Relaxed point defects in AgCuZnGeTe4 (I-4)

Each is one defect in a periodic cell, named by the atoms that it adds and removes. Nearby atoms may have rearranged, and its site needn't be the most stable one. Unless it was free, the lattice is the bulk crystal's, which may come from another functional.

One Te vacancy (Ag6Cu6Ge6Te23Zn6), relaxed in r2SCAN+rVV10:
47
Lattice="3.0487 -9.1461 -6.1031 3.0487 9.1461 -6.1031 12.1948 24.3896 0" pbc="T T T"
Ag 11.472 11.919 -11.505
Te 16.723 22.727 -10.71
Ge 9.522 12.079 -9.615
Zn 6.201 3.047 -9.166
Zn 12.195 15.217 -9.159
Ge 15.228 18.303 -9.158
Ge 9.198 6.025 -9.127
Ge 15.314 24.28 -9.137
Te 7.747 10.894 -7.845
Te 10.685 13.617 -7.713
Te 4.66 -4.691 -7.611
Te 4.633 1.472 -7.627
Te 10.727 7.533 -7.565
Te 4.637 7.595 -7.639
Te 13.605 16.902 -7.634
Te 13.666 22.928 -7.554
Te 7.605 4.614 -7.51
Te 10.452 19.817 -7.382
Cu 5.906 -0.287 -6.422
Ag 9.073 9.24 -6.152
Cu 6.212 12.161 -6.195
Cu 12.183 18.423 -6.153
Cu 6.069 6.122 -6.148
Cu 12.075 12.24 -6.081
Ag 15.196 15.284 -6.106
Cu 12.095 24.294 -6.062
Ag 15.165 27.431 -6.098
Ag 3.167 -2.995 -6.05
Ag 9.195 15.189 -6.041
Te 4.695 4.6 -4.653
Te 7.545 7.567 -4.625
Te 4.737 10.722 -4.646
Te 7.576 13.592 -4.571
Te 10.918 16.756 -4.63
Te 13.699 19.76 -4.591
Te 10.632 22.748 -4.645
Te 13.556 25.8 -4.595
Te 4.769 -1.398 -4.515
Te 10.686 10.757 -4.533
Zn 3.108 5.994 -3.095
Ge 12.236 21.345 -3.069
Zn 3.095 0.101 -3.019
Ge 6.131 9.142 -3.046
Zn 9.057 12.129 -2.882
Zn 9.623 17.878 -2.714
Te 4.588 7.613 -1.556
Te 10.56 19.97 -1.508
